Relaxed surfaces of Sc8VN6 (R-3)

Miller indices refer to the conventional cell with roughly a = 5.5 Å, c = 23.4 Å. A slab's termination, or an adsorbate's site, needn't be the most stable one. Unless it was free, the lattice is the bulk crystal's, which may come from another functional.

A (0001) slab (12 N, 16 Sc and 2 V atoms), relaxed in r2SCAN+rVV10:
30
Lattice="5.5107 0 0 -2.7554 4.7724 0 0 0 27.5503" pbc="T T F"
Sc -0.913 1.601 7.451
Sc 1.825 3.181 7.451
Sc -0.912 4.762 7.451
N 0.915 1.597 8.578
N -1.83 3.182 8.578
N 0.915 4.766 8.578
Sc 0 0 9.875
Sc 2.755 1.591 9.876
V 0 3.182 9.872
N -0.917 1.593 11.177
N 1.834 3.182 11.177
N -0.917 4.77 11.177
Sc 0.913 1.599 12.303
Sc -1.827 3.182 12.303
Sc 0.914 4.764 12.303
Sc 1.842 0.009 15.247
Sc 4.582 1.591 15.247
Sc 1.842 3.173 15.247
N 3.673 0.002 16.373
N 0.921 1.591 16.373
N 3.672 3.179 16.373
Sc 0 0 17.675
V 2.755 1.591 17.678
Sc 0 3.182 17.675
N 1.84 0.006 18.972
N 4.585 1.591 18.972
N 1.841 3.175 18.972
Sc 3.668 0.01 20.1
Sc 0.93 1.591 20.1
Sc 3.668 3.171 20.1

A (2-1-16) slab (60 N, 80 Sc and 10 V atoms), relaxed in r2SCAN+rVV10:
150
Lattice="9.5448 0 0 -3.1816 19.0928 0 0 0 24.1049" pbc="T T F"
Sc 0 9.272 7.449
Sc 3.182 18.818 7.449
N 1.589 7.909 7.545
N 7.958 7.908 7.547
Sc 3.161 9.331 7.46
Sc 6.383 9.327 7.464
N 1.595 17.454 7.547
N 4.77 17.456 7.545
Sc 0.02 18.873 7.464
Sc 6.342 18.878 7.46
Sc 0 3.43 7.599
Sc 3.187 3.375 7.641
Sc 6.357 3.37 7.638
N 1.583 4.798 7.608
N 4.774 4.763 7.582
N 7.96 4.796 7.608
Sc 3.154 6.321 7.648
Sc 6.392 6.319 7.65
N 4.77 7.969 7.557
Sc -0.006 12.917 7.638
Sc 6.369 12.921 7.641
Sc 3.182 12.977 7.599
N -1.589 14.309 7.582
N 1.597 14.342 7.608
N 4.764 14.344 7.608
Sc 0.028 15.865 7.65
Sc 6.336 15.867 7.648
N -1.593 17.515 7.557
V 0 6.378 7.82
V 3.182 15.925 7.82
Sc 4.775 7.829 9.747
Sc 1.577 7.855 9.742
Sc 7.965 7.856 9.744
Sc -1.588 17.375 9.747
Sc 1.602 17.402 9.744
Sc 4.758 17.401 9.742
N 0 3.174 9.775
N 3.185 3.187 9.783
N 6.36 3.184 9.781
Sc 1.587 4.77 9.841
V 4.773 4.783 9.829
Sc 7.957 4.769 9.842
N 3.19 6.35 9.8
N 6.355 6.348 9.804
N -0.003 12.731 9.781
N 3.182 12.721 9.775
N 6.367 12.733 9.783
V -1.591 14.33 9.829
Sc 1.594 14.315 9.842
Sc 4.768 14.316 9.841
N -0.008 15.894 9.804
N 6.372 15.896 9.8
Sc 1.585 1.737 9.862
Sc 4.772 1.744 9.86
Sc 7.959 1.736 9.861
N -0.001 6.35 9.871
Sc -1.591 11.29 9.86
Sc 1.596 11.283 9.861
Sc 4.767 11.284 9.862
N 3.181 15.896 9.871
N 1.591 1.595 12.02
N 4.772 1.593 12.036
N 7.955 1.595 12.021
Sc 0 6.222 11.993
Sc 3.193 6.226 11.958
Sc 6.352 6.226 11.962
N -1.591 11.14 12.036
N 1.592 11.141 12.021
N 4.772 11.142 12.02
Sc -0.012 15.772 11.962
Sc 3.182 15.768 11.993
Sc 6.375 15.772 11.958
Sc 0 0.14 12.112
Sc 3.193 0.136 12.142
Sc 6.352 0.136 12.147
V 0 3.181 12.052
Sc 3.185 3.181 12.052
Sc 6.36 3.181 12.052
N 1.59 4.767 12.084
N 4.773 4.769 12.069
N 7.954 4.767 12.084
Sc -0.012 9.683 12.147
Sc 3.182 9.687 12.112
Sc 6.375 9.683 12.142
Sc -0.003 12.727 12.052
V 3.182 12.727 12.052
Sc 6.366 12.728 12.052
N -1.59 14.315 12.069
N 1.591 14.313 12.084
N 4.772 14.314 12.084
N 0.001 0.012 14.234
Sc 1.586 4.626 14.244
Sc 4.772 4.619 14.245
Sc 7.96 4.625 14.243
N 3.182 9.559 14.234
Sc -1.591 14.165 14.245
Sc 1.597 14.171 14.243
Sc 4.767 14.172 14.244
N 3.19 0.015 14.301
N 6.355 0.013 14.305
Sc 1.588 1.593 14.263
V 4.772 1.579 14.276
Sc 7.958 1.592 14.264
N 0 3.188 14.33
N 3.185 3.178 14.324
N 6.36 3.176 14.322
N -0.008 9.559 14.305
N 6.371 9.561 14.301
V -1.591 11.125 14.276
Sc 1.595 11.139 14.264
Sc 4.769 11.139 14.263
N -0.004 12.722 14.322
N 3.182 12.734 14.33
N 6.367 12.724 14.324
Sc 1.605 8.054 14.363
Sc 4.761 8.053 14.361
Sc 7.951 8.08 14.358
Sc -1.602 17.599 14.361
Sc 1.588 17.626 14.358
Sc 4.787 17.6 14.363
V 3.182 9.53 16.285
V 6.363 19.077 16.285
Sc 3.153 0.043 16.455
Sc 6.391 0.041 16.457
N 1.584 1.567 16.497
N 4.771 1.599 16.523
N 7.962 1.565 16.497
Sc 0 2.932 16.505
Sc 3.187 2.992 16.466
Sc 6.358 2.987 16.464
N 7.957 7.94 16.547
Sc 0.028 9.588 16.457
Sc 6.335 9.59 16.455
N -1.592 11.146 16.523
N 1.599 11.111 16.497
N 4.766 11.113 16.497
Sc -0.005 12.534 16.464
Sc 3.181 12.478 16.505
Sc 6.369 12.538 16.466
N 1.593 17.486 16.547
Sc 0.021 6.577 16.644
Sc 6.344 6.582 16.641
N 1.593 7.999 16.56
N 4.768 8.001 16.557
Sc -0.02 16.128 16.641
Sc 3.203 16.124 16.644
N -1.595 17.547 16.557
N 4.775 17.546 16.56
Sc 3.181 6.637 16.655
Sc 6.363 16.183 16.655

A (2-1-13) slab (48 N, 64 Sc and 8 V atoms), relaxed in r2SCAN+rVV10:
120
Lattice="9.5448 0 0 -3.1816 16.5357 0 0 0 24.5485" pbc="T T F"
Sc 0.001 4.527 7.466
Sc 3.161 4.601 7.484
Sc 6.381 4.595 7.478
Sc -1.589 12.795 7.466
Sc 1.57 12.869 7.484
Sc 4.791 12.863 7.478
N 1.586 3.292 7.975
N 7.959 3.292 7.974
N 4.771 3.355 7.968
N -0.005 11.56 7.975
N 3.18 11.623 7.968
N 6.369 11.56 7.974
Sc 3.156 1.803 8.493
Sc 6.389 1.804 8.495
Sc 1.565 10.071 8.493
Sc 4.798 10.071 8.495
V 0 1.905 8.649
V -1.591 10.173 8.649
N 4.772 0.326 8.86
N 1.574 0.374 8.864
N 7.971 0.375 8.865
N -0.017 8.641 8.864
N 3.181 8.594 8.86
N 6.38 8.643 8.865
Sc 7.955 7.292 9.141
Sc 6.364 15.56 9.141
Sc 1.586 7.249 9.199
Sc 4.776 7.252 9.2
Sc -0.005 15.517 9.199
Sc 3.185 15.519 9.2
Sc 4.774 3.848 10.099
Sc 1.58 3.868 10.089
Sc 7.963 3.873 10.088
Sc -0.011 12.136 10.089
Sc 3.183 12.116 10.099
Sc 6.372 12.141 10.088
N 3.19 2.443 10.56
N 6.355 2.443 10.562
N -0.001 2.46 10.621
N -1.592 10.727 10.621
N 1.6 10.711 10.56
N 4.764 10.711 10.562
Sc 1.584 0.917 11.01
V 4.772 0.937 10.988
Sc 7.961 0.917 11.011
Sc -0.007 9.184 11.01
V 3.181 9.205 10.988
Sc 6.37 9.185 11.011
N 1.591 7.646 11.367
N 4.773 7.644 11.367
N 7.954 7.635 11.374
N 0 15.913 11.367
N 3.182 15.912 11.367
N 6.363 15.903 11.374
Sc 3.181 6.291 11.837
Sc 1.591 14.559 11.837
Sc -0.01 6.292 11.864
Sc 6.373 6.291 11.861
Sc -1.6 14.56 11.864
Sc 4.782 14.559 11.861
Sc 0 2.895 12.711
Sc 3.191 2.894 12.685
Sc 6.353 2.895 12.687
Sc -1.591 11.163 12.711
Sc 1.6 11.162 12.685
Sc 4.763 11.163 12.687
N 1.591 1.541 13.182
N 7.953 1.542 13.182
N 4.773 1.551 13.174
N 0 9.808 13.182
N 3.182 9.819 13.174
N 6.363 9.809 13.182
Sc 3.188 0.002 13.538
Sc 6.357 0.001 13.538
Sc 1.597 8.27 13.538
Sc 4.766 8.269 13.538
V 7.954 8.249 13.561
V 6.364 16.517 13.561
N 3.183 6.727 13.928
N 1.592 14.994 13.928
N -0.009 6.743 13.988
N 6.371 6.743 13.987
N -1.6 15.01 13.988
N 4.78 15.011 13.987
Sc 7.952 5.338 14.449
Sc 6.362 13.606 14.449
Sc 1.601 5.318 14.46
Sc 4.764 5.313 14.461
Sc 0.011 13.586 14.46
Sc 3.173 13.581 14.461
Sc 1.596 1.937 15.35
Sc 7.95 1.935 15.349
Sc 0.005 10.205 15.35
Sc 6.36 10.202 15.349
Sc 4.771 1.894 15.408
Sc 3.181 10.162 15.408
N 3.198 0.545 15.684
N 6.346 0.544 15.683
N 0 0.592 15.688
N 1.608 8.813 15.684
N 4.755 8.811 15.683
N -1.591 8.86 15.688
V 3.182 7.281 15.899
V 1.591 15.549 15.899
Sc 0.025 7.383 16.055
Sc 6.338 7.383 16.053
Sc -1.565 15.651 16.055
Sc 4.747 15.65 16.053
N 7.955 5.831 16.58
N 1.596 5.894 16.574
N 4.767 5.894 16.574
N 6.364 14.099 16.58
N 0.005 14.162 16.574
N 3.176 14.162 16.574
Sc 0.021 4.585 17.064
Sc 6.345 4.591 17.07
Sc 3.18 4.659 17.082
Sc -1.57 12.853 17.064
Sc 1.589 12.927 17.082
Sc 4.754 12.859 17.07

A (11-20) slab (48 N, 64 Sc and 8 V atoms), relaxed in r2SCAN+rVV10:
120
Lattice="9.5448 0 0 -3.1816 15.5904 0 0 0 25.9214" pbc="T T F"
Sc -1.594 15.439 7.626
Sc 4.748 15.425 7.62
V 7.975 7.582 7.879
Sc 3.223 8.724 8.019
Sc -0.017 2.398 8.324
Sc 6.293 10.027 8.318
Sc 6.345 2.461 8.434
Sc 0.117 10.074 8.359
N 6.347 14.3 8.433
Sc 3.173 2.497 8.453
N -0.18 6.528 8.462
N 6.589 6.525 8.463
N 3.199 6.755 8.502
N -0.195 14.248 8.476
N 3.35 14.225 8.474
Sc 1.608 5.603 9.015
Sc 4.794 5.611 9.006
Sc 1.57 13.286 8.979
N 7.928 1.241 9.238
N 1.588 1.268 9.241
N 4.758 1.46 9.321
N -1.57 9.068 9.283
Sc -1.661 13.069 9.29
Sc 4.808 13.079 9.313
Sc 7.983 5.244 9.366
N 1.618 9.084 9.35
N 4.785 9.079 9.364
V 9.53 0.013 10.21
Sc -0.021 15.583 10.216
Sc 3.166 15.58 10.21
Sc 0.026 7.788 10.275
Sc 6.383 7.783 10.277
V 3.197 7.766 10.41
N 1.571 14.282 11.039
Sc 1.539 2.443 11.09
Sc 7.971 2.407 11.103
N 1.614 6.48 11.105
N 4.781 6.482 11.104
Sc -1.576 10.221 11.127
Sc 4.774 10.23 11.097
Sc 1.642 10.257 11.068
N -1.61 14.272 11.131
N 4.769 14.283 11.126
Sc 4.765 2.478 11.156
N 7.974 6.468 11.196
N -0.007 1.298 12.045
N 3.164 1.318 12.029
N 6.349 1.304 12.036
Sc 3.195 5.36 11.993
Sc 6.361 5.355 12.04
Sc 0.008 13.158 12.016
Sc 3.147 13.169 12.002
Sc 0.04 5.35 12.051
N 0.02 9.119 12.067
N 3.196 9.102 12.063
N 6.386 9.105 12.071
Sc 6.35 13.144 12.052
V 4.759 0.022 12.916
Sc 7.945 -0.001 12.941
Sc -1.604 15.586 12.941
V -1.572 7.774 13.001
Sc 1.608 7.8 12.976
Sc 4.786 7.797 12.976
N -0.015 14.267 13.85
N 3.163 14.281 13.846
Sc -0.008 2.437 13.924
Sc 3.147 2.446 13.866
Sc 6.37 2.441 13.877
N 0.023 6.478 13.888
N 3.194 6.498 13.872
N 6.382 6.492 13.881
Sc -0.003 10.229 13.902
Sc 3.199 10.242 13.865
Sc 6.403 10.218 13.915
N 6.354 14.284 13.854
N 4.757 1.328 14.721
N 1.572 1.316 14.812
N 7.95 1.314 14.813
Sc 7.966 5.318 14.761
Sc 1.647 5.353 14.827
Sc 4.76 5.389 14.814
N 1.614 9.114 14.786
N 4.781 9.103 14.791
Sc -1.637 13.129 14.849
Sc 1.581 13.165 14.79
Sc 4.776 13.157 14.82
N -1.567 9.105 14.878
V 9.534 0.03 15.507
Sc 3.16 0.008 15.642
Sc 6.348 0.014 15.64
Sc 0.026 7.803 15.701
V 3.201 7.783 15.707
Sc 6.383 7.807 15.707
Sc 4.748 2.552 16.551
N 7.973 6.336 16.596
Sc 1.665 10.317 16.627
Sc 4.741 10.307 16.604
N -1.614 14.303 16.567
N 1.575 14.318 16.634
N 4.764 14.307 16.552
N 1.598 6.527 16.676
N 4.803 6.555 16.679
Sc 1.579 2.193 16.902
Sc 7.938 2.185 16.91
Sc -1.566 10.101 16.938
N -0.013 1.041 17.415
N 0.2 9.138 17.441
N 6.199 9.161 17.443
N 3.366 1.267 17.455
N 6.143 1.271 17.454
Sc 0.013 5.299 17.464
Sc 6.386 5.335 17.483
N 3.202 9.086 17.484
Sc 3.203 5.398 17.593
Sc -0.112 13.312 17.558
Sc 3.257 13.36 17.599
Sc 6.327 14.662 17.898
V 4.757 0.213 18.038
Sc 1.598 7.947 18.291
Sc 4.801 7.962 18.297

A (01-18) slab (60 N, 80 Sc and 10 V atoms), relaxed in r2SCAN+rVV10:
150
Lattice="5.5107 0 0 0 29.8481 0 0 0 27.3579" pbc="T T F"
Sc 1.895 1.685 7.459
Sc 1.895 16.609 7.459
N 1.15 3.528 7.798
N 1.15 18.452 7.798
Sc 0.232 5.393 7.997
Sc 0.232 20.317 7.997
Sc 3.966 9.344 8.193
Sc 3.966 24.268 8.193
Sc 4.549 0.166 8.266
N 4.848 7.534 8.257
Sc 4.549 15.09 8.266
N 4.848 22.458 8.257
N 3.613 2.062 8.495
N 3.613 16.986 8.495
V 2.665 4.015 8.989
Sc 1.804 13.683 9.022
V 2.665 18.939 8.989
Sc 1.804 28.607 9.022
N 1.829 6.036 9.108
N 1.829 20.96 9.108
N 0.894 0.715 9.159
Sc 1.092 8.051 9.16
N 0.894 15.64 9.159
Sc 1.092 22.975 9.16
Sc 5.45 2.742 9.497
Sc 5.45 17.666 9.497
N 4.616 4.765 9.76
Sc 3.699 6.695 9.847
N 4.616 19.689 9.76
Sc 3.699 21.619 9.847
Sc 4.602 12.298 9.897
Sc 4.602 27.222 9.897
N 3.655 14.238 10.018
N 3.655 29.162 10.018
Sc 2.732 1.355 10.369
Sc 2.732 16.279 10.369
N 1.843 3.39 10.716
Sc 1.862 10.903 10.736
N 1.843 18.314 10.716
Sc 1.862 25.827 10.736
N 0.924 12.865 10.836
N 0.924 27.789 10.836
Sc 0.918 5.348 10.913
Sc 0.918 20.272 10.913
V 5.498 14.914 11.162
V 5.498 29.838 11.162
N 4.589 2.021 11.465
N 4.589 16.945 11.465
Sc 4.587 9.578 11.591
Sc 4.587 24.502 11.591
Sc 3.697 4.002 11.653
N 3.676 11.522 11.717
Sc 3.697 18.926 11.653
N 3.676 26.446 11.717
Sc 2.749 13.546 11.968
Sc 2.749 28.47 11.968
N 1.819 0.649 12.275
N 1.819 15.573 12.275
Sc 0.902 2.6 12.445
Sc 0.902 17.524 12.445
Sc 1.843 8.247 12.472
Sc 1.843 23.171 12.472
N 0.927 10.176 12.571
N 0.927 25.1 12.571
Sc 0.005 12.194 12.822
Sc 0.005 27.118 12.822
N 4.594 14.23 13.083
N 4.594 29.154 13.083
Sc 3.678 1.244 13.233
Sc 3.678 16.169 13.233
Sc 4.592 6.894 13.299
Sc 4.592 21.818 13.299
N 3.675 8.834 13.424
N 3.675 23.758 13.424
V 2.755 10.854 13.679
V 2.755 25.778 13.679
N 1.836 12.875 13.934
N 1.836 27.799 13.934
Sc 1.833 5.54 14.125
Sc 0.919 14.815 14.059
Sc 1.833 20.464 14.125
Sc 0.919 29.739 14.059
N 0.916 7.479 14.275
N 0.916 22.403 14.275
Sc 5.505 9.515 14.536
Sc 5.505 24.439 14.536
N 4.583 11.533 14.787
N 4.583 26.457 14.787
Sc 4.609 4.185 14.913
Sc 3.668 13.462 14.886
Sc 4.609 19.109 14.913
Sc 3.668 28.386 14.886
N 3.691 6.136 15.083
N 3.691 21.06 15.083
Sc 2.762 8.163 15.39
Sc 2.762 23.087 15.39
N 1.834 10.187 15.641
N 1.834 25.111 15.641
Sc 1.814 2.783 15.705
Sc 1.814 17.707 15.705
Sc 0.924 12.131 15.767
Sc 0.924 27.055 15.767
N 0.921 4.764 15.893
N 0.921 19.688 15.893
V 0.013 6.795 16.196
V 0.013 21.719 16.196
Sc 4.593 1.436 16.445
Sc 4.593 16.361 16.445
N 4.587 8.844 16.522
N 4.587 23.768 16.522
N 3.667 3.395 16.642
Sc 3.649 10.806 16.621
N 3.667 18.319 16.642
Sc 3.649 25.73 16.621
Sc 2.779 5.43 16.989
Sc 2.779 20.354 16.989
N 1.855 7.471 17.34
N 1.855 22.395 17.34
Sc 1.811 0.09 17.511
Sc 0.909 9.411 17.461
Sc 1.811 15.014 17.511
Sc 0.909 24.335 17.461
N 0.895 2.02 17.598
N 0.895 16.944 17.598
Sc 0.061 4.043 17.861
Sc 0.061 18.967 17.861
N 4.616 6.069 18.199
Sc 4.418 13.658 18.198
N 4.616 20.993 18.199
Sc 4.418 28.582 18.198
N 3.682 0.748 18.25
Sc 3.707 8.025 18.336
N 3.682 15.673 18.25
Sc 3.707 22.949 18.336
V 2.845 2.77 18.369
V 2.845 17.694 18.369
N 1.897 4.723 18.863
N 1.897 19.647 18.863
Sc 0.962 6.619 19.092
N 0.663 14.175 19.101
Sc 0.962 21.543 19.092
N 0.663 29.099 19.101
Sc 1.544 12.365 19.165
Sc 1.544 27.289 19.165
Sc 5.279 1.392 19.361
Sc 5.279 16.316 19.361
N 4.36 3.257 19.56
N 4.36 18.181 19.56
Sc 3.616 5.1 19.899
Sc 3.616 20.024 19.899

A (11-20) slab (48 N, 64 Sc and 8 V atoms), relaxed in r2SCAN+rVV10 with the first 66 atoms held:
120
Lattice="9.5448 0 0 -3.1816 15.5904 0 0 0 29.6049" pbc="T T F"
V 0 0 12.047
Sc 3.182 0 12.047
Sc 6.363 0 12.047
Sc 0 7.795 12.047
V 3.182 7.795 12.047
Sc 6.363 7.795 12.047
Sc 1.583 2.428 12.961
Sc 4.773 2.428 12.975
Sc 7.962 2.428 12.961
N 1.594 6.496 12.964
N 4.77 6.496 12.964
N 7.954 6.496 12.969
Sc -1.591 10.223 12.975
Sc 1.599 10.223 12.961
Sc 4.764 10.223 12.961
N -1.594 14.292 12.964
N 1.591 14.292 12.969
N 4.775 14.292 12.964
N 0 1.299 13.881
N 3.184 1.299 13.886
N 6.36 1.299 13.886
Sc -0.008 5.368 13.889
Sc 3.181 5.368 13.875
Sc 6.371 5.368 13.888
N -0.003 9.094 13.886
N 3.182 9.094 13.881
N 6.366 9.094 13.886
Sc 0.008 13.163 13.888
Sc 3.174 13.163 13.889
Sc 6.363 13.163 13.875
Sc 1.591 0 14.802
V 4.772 0 14.802
Sc 7.954 0 14.802
V -1.591 7.795 14.802
Sc 1.591 7.795 14.802
Sc 4.772 7.795 14.802
Sc 0 2.428 15.73
Sc 3.19 2.428 15.716
Sc 6.355 2.428 15.716
N -0.003 6.496 15.719
N 3.182 6.496 15.724
N 6.366 6.496 15.719
Sc -0.008 10.223 15.716
Sc 3.182 10.223 15.73
Sc 6.371 10.223 15.716
N 0.003 14.292 15.719
N 3.179 14.292 15.719
N 6.363 14.292 15.724
N 1.588 1.299 16.641
N 4.772 1.299 16.636
N 7.957 1.299 16.641
Sc 1.599 5.368 16.644
Sc 4.764 5.368 16.644
Sc 7.954 5.368 16.63
N -1.591 9.094 16.636
N 1.594 9.094 16.641
N 4.77 9.094 16.641
Sc -1.599 13.163 16.644
Sc 1.591 13.163 16.63
Sc 4.781 13.163 16.644
V 0 0 17.558
Sc 3.182 0 17.558
Sc 6.363 0 17.558
Sc 0 7.795 17.558
V 3.182 7.795 17.558
Sc 6.363 7.795 17.558
Sc -1.591 9.864 7.483
Sc 1.579 9.96 7.465
Sc 4.783 9.958 7.463
N 0.004 8.933 8.395
N 6.358 8.933 8.396
N 3.181 9.023 8.387
Sc 1.57 7.743 9.418
Sc 4.792 7.744 9.419
V -1.591 7.891 9.521
Sc 0.002 2.226 10.227
Sc 3.166 2.333 10.224
Sc 6.376 2.326 10.223
Sc 3.179 10.247 10.227
Sc -0.002 10.251 10.163
Sc 6.368 10.25 10.161
N -0.016 6.53 10.255
N 3.18 6.483 10.269
N 6.381 6.531 10.255
Sc 7.956 5.37 10.992
N 1.606 1.222 11.086
N 7.939 1.221 11.084
N 4.771 1.286 11.104
Sc 1.586 5.346 11.061
Sc 4.774 5.352 11.062
N -1.591 9.13 11.146
N 1.598 9.088 11.106
N 4.765 9.091 11.106
Sc 1.595 2.448 18.544
Sc 7.952 2.443 18.543
N 7.956 6.509 18.501
N 1.575 6.573 18.519
N 4.787 6.574 18.521
N -1.598 14.297 18.499
N 1.591 14.256 18.459
N 4.78 14.294 18.499
Sc 4.771 2.425 18.613
N 0.002 1.312 19.336
N 3.198 1.265 19.35
N 6.346 1.264 19.35
Sc 0.015 5.462 19.38
Sc 6.35 5.469 19.382
Sc 3.18 5.569 19.378
Sc 0.002 13.134 19.441
Sc 3.177 13.134 19.442
Sc 6.366 13.138 19.378
V 1.591 15.494 20.084
Sc 1.612 0.052 20.187
Sc 7.934 0.05 20.186
N 6.364 14.361 21.217
N -0.003 14.451 21.209
N 3.187 14.451 21.209
Sc -1.579 13.425 22.139
Sc 4.761 13.426 22.141
Sc 1.592 13.521 22.122

A (10-17) slab (48 N, 64 Sc and 8 V atoms), relaxed in r2SCAN+rVV10:
120
Lattice="5.5107 0 0 0 27.1859 0 0 0 25.2726" pbc="T T F"
Sc 3.614 12.356 7.46
Sc 0.859 25.948 7.46
N 4.361 10.489 7.649
N 1.605 24.082 7.649
Sc 1.53 4.602 7.703
Sc 5.277 8.613 7.728
Sc 4.285 18.195 7.703
Sc 2.522 22.206 7.728
N 0.677 6.418 7.865
N 3.432 20.011 7.865
Sc 3.711 0.228 8.355
N 1.891 11.911 8.45
Sc 0.955 13.821 8.355
N 4.647 25.504 8.45
Sc 4.425 5.879 8.734
Sc 1.67 19.472 8.734
N 3.68 7.887 8.783
V 2.842 9.919 8.806
N 0.925 21.48 8.783
V 0.087 23.512 8.806
Sc 0.952 1.546 9.242
N 4.618 13.19 9.216
Sc 3.707 15.139 9.242
N 1.862 26.783 9.216
Sc 0.056 11.158 9.41
Sc 2.812 24.751 9.409
Sc 1.811 7.186 9.494
N 0.889 9.118 9.522
Sc 4.566 20.779 9.494
N 3.645 22.711 9.522
Sc 3.65 2.882 10.144
Sc 0.895 16.475 10.144
N 4.598 0.942 10.162
N 1.842 14.535 10.162
Sc 2.768 12.475 10.385
Sc 0.012 26.068 10.385
Sc 4.586 8.463 10.635
N 3.664 10.43 10.576
Sc 1.831 22.056 10.635
N 0.909 24.023 10.576
N 1.837 2.219 11.101
Sc 0.91 4.18 11.073
N 4.593 15.812 11.101
Sc 3.666 17.773 11.073
V 2.767 0.19 11.272
V 0.011 13.783 11.272
N 0.916 11.743 11.428
N 3.671 25.336 11.428
Sc 1.806 9.752 11.459
Sc 4.562 23.345 11.459
N 4.589 3.53 12.017
Sc 3.68 5.472 12.012
N 1.833 17.123 12.017
Sc 0.924 19.065 12.012
Sc 0 1.496 12.18
Sc 2.755 15.088 12.18
N 3.687 13.048 12.347
N 0.932 26.641 12.347
Sc 4.595 11.097 12.367
Sc 1.84 24.69 12.367
N 1.823 4.818 12.925
Sc 0.915 6.769 12.905
N 4.579 18.411 12.925
Sc 3.671 20.362 12.905
Sc 2.755 2.778 13.093
Sc 0 16.371 13.093
N 3.678 0.744 13.255
Sc 1.831 12.394 13.26
N 0.922 14.337 13.255
Sc 4.586 25.987 13.26
N 4.595 6.123 13.845
Sc 3.704 8.114 13.813
N 1.84 19.716 13.845
Sc 0.949 21.707 13.813
V 5.499 4.084 14.001
V 2.744 17.676 14.001
Sc 1.845 0.093 14.199
N 0.918 2.054 14.171
Sc 4.601 13.686 14.199
N 3.674 15.647 14.171
Sc 0.925 9.403 14.637
Sc 3.68 22.996 14.637
N 1.846 7.436 14.697
N 4.602 21.029 14.697
Sc 2.743 5.391 14.888
Sc 5.498 18.984 14.888
Sc 4.616 1.391 15.128
N 3.668 3.332 15.11
Sc 1.86 14.984 15.128
N 0.913 16.925 15.11
N 4.621 8.748 15.75
Sc 3.7 10.681 15.778
N 1.866 22.341 15.75
Sc 0.944 24.274 15.778
Sc 5.454 6.708 15.863
Sc 2.699 20.301 15.863
Sc 1.803 2.727 16.031
Sc 4.559 16.32 16.031
N 0.893 4.677 16.057
N 3.648 18.27 16.057
V 2.668 7.947 16.467
N 1.831 9.979 16.49
Sc 1.086 11.988 16.539
V 5.424 21.54 16.467
N 4.586 23.572 16.49
Sc 3.841 25.58 16.539
N 3.619 5.955 16.823
N 0.864 19.548 16.823
Sc 4.555 4.045 16.918
Sc 1.8 17.638 16.918
N 4.834 11.448 17.407
N 2.079 25.041 17.407
Sc 0.234 9.253 17.544
Sc 2.989 22.846 17.544
N 1.15 7.377 17.624
Sc 3.981 13.265 17.57
N 3.905 20.97 17.624
Sc 1.226 26.857 17.57
Sc 1.896 5.511 17.813
Sc 4.652 19.104 17.813

A (01-15) slab (48 N, 64 Sc and 8 V atoms), relaxed in r2SCAN+rVV10:
120
Lattice="5.5107 0 0 0 22.2739 0 0 0 28.1348" pbc="T T F"
Sc 1.225 4.038 7.413
Sc 3.98 15.175 7.413
N 2.104 2.299 7.858
N 4.86 13.436 7.858
Sc 2.992 0.173 8.077
Sc 0.237 11.31 8.077
N 1.149 9.451 8.302
N 3.905 20.588 8.302
Sc 1.886 7.577 8.38
Sc 4.642 18.714 8.38
Sc 3.864 3.013 8.608
Sc 1.109 14.15 8.608
N 4.6 1.05 9.003
N 1.845 12.187 9.003
N 3.616 8.183 9.308
N 0.86 19.32 9.308
V 2.674 10.197 9.35
V 5.429 21.333 9.35
Sc 4.575 6.3 9.48
Sc 1.82 17.437 9.48
Sc 0.956 1.858 9.6
Sc 3.711 12.995 9.6
N 4.625 11.1 9.937
N 1.869 22.237 9.937
Sc 5.457 9.079 10.14
Sc 2.701 20.216 10.14
N 0.9 7.049 10.279
N 3.656 18.186 10.279
Sc 1.818 5.137 10.603
Sc 4.573 16.274 10.603
Sc 3.686 0.801 10.922
Sc 0.931 11.938 10.922
N 1.851 9.991 11.177
N 4.606 21.128 11.177
Sc 2.746 7.945 11.302
Sc 5.502 19.082 11.302
N 3.674 5.904 11.433
N 0.918 17.041 11.433
Sc 4.595 4.006 11.758
Sc 1.84 15.143 11.758
Sc 3.705 10.806 11.952
Sc 0.95 21.943 11.952
N 4.595 8.84 12.225
N 1.84 19.977 12.225
V 5.503 6.808 12.402
V 2.747 17.945 12.402
N 0.917 4.782 12.556
N 3.672 15.919 12.556
Sc 1.832 2.858 12.877
Sc 4.588 13.995 12.877
Sc 0.909 9.629 13.047
Sc 3.664 20.766 13.047
N 1.825 7.703 13.336
N 4.58 18.84 13.336
Sc 2.753 5.675 13.504
Sc 5.508 16.812 13.504
N 3.67 3.644 13.694
N 0.915 14.781 13.694
Sc 4.583 1.727 14.002
Sc 1.828 12.864 14.002
Sc 3.683 8.499 14.133
Sc 0.927 19.636 14.133
N 4.596 6.581 14.441
N 1.841 17.718 14.441
Sc 0.002 4.55 14.631
Sc 2.758 15.687 14.631
N 0.93 2.522 14.799
N 3.686 13.659 14.799
Sc 1.847 0.596 15.088
Sc 4.602 11.733 15.088
Sc 0.923 7.367 15.258
Sc 3.678 18.504 15.258
N 1.838 5.444 15.579
N 4.594 16.581 15.579
V 2.763 3.418 15.733
V 0.008 14.555 15.733
N 3.671 1.385 15.91
N 0.915 12.522 15.91
Sc 1.806 10.556 16.183
Sc 4.561 21.693 16.183
Sc 3.671 6.219 16.377
Sc 0.916 17.356 16.377
N 4.592 4.321 16.702
N 1.837 15.458 16.702
Sc 0.009 2.281 16.832
Sc 2.764 13.418 16.832
N 0.905 0.234 16.957
N 3.66 11.371 16.957
Sc 4.58 9.424 17.213
Sc 1.825 20.561 17.213
Sc 0.937 5.088 17.531
Sc 3.693 16.225 17.531
N 1.855 3.176 17.856
N 4.61 14.313 17.856
Sc 2.809 1.146 17.995
Sc 0.054 12.283 17.995
N 0.886 10.263 18.197
N 3.642 21.4 18.197
Sc 1.799 8.368 18.535
Sc 4.555 19.505 18.535
Sc 3.691 3.925 18.654
Sc 0.936 15.062 18.654
V 0.082 0.029 18.785
N 4.65 2.042 18.826
V 2.837 11.166 18.785
N 1.895 13.179 18.826
N 3.666 9.175 19.131
N 0.91 20.312 19.131
Sc 4.402 7.212 19.527
Sc 1.646 18.349 19.527
N 1.606 0.775 19.833
Sc 0.869 2.648 19.755
N 4.361 11.912 19.833
Sc 3.625 13.785 19.755
Sc 5.274 10.053 20.057
Sc 2.519 21.19 20.057
N 0.651 7.926 20.277
N 3.406 19.063 20.277
Sc 1.531 6.188 20.722
Sc 4.286 17.325 20.722
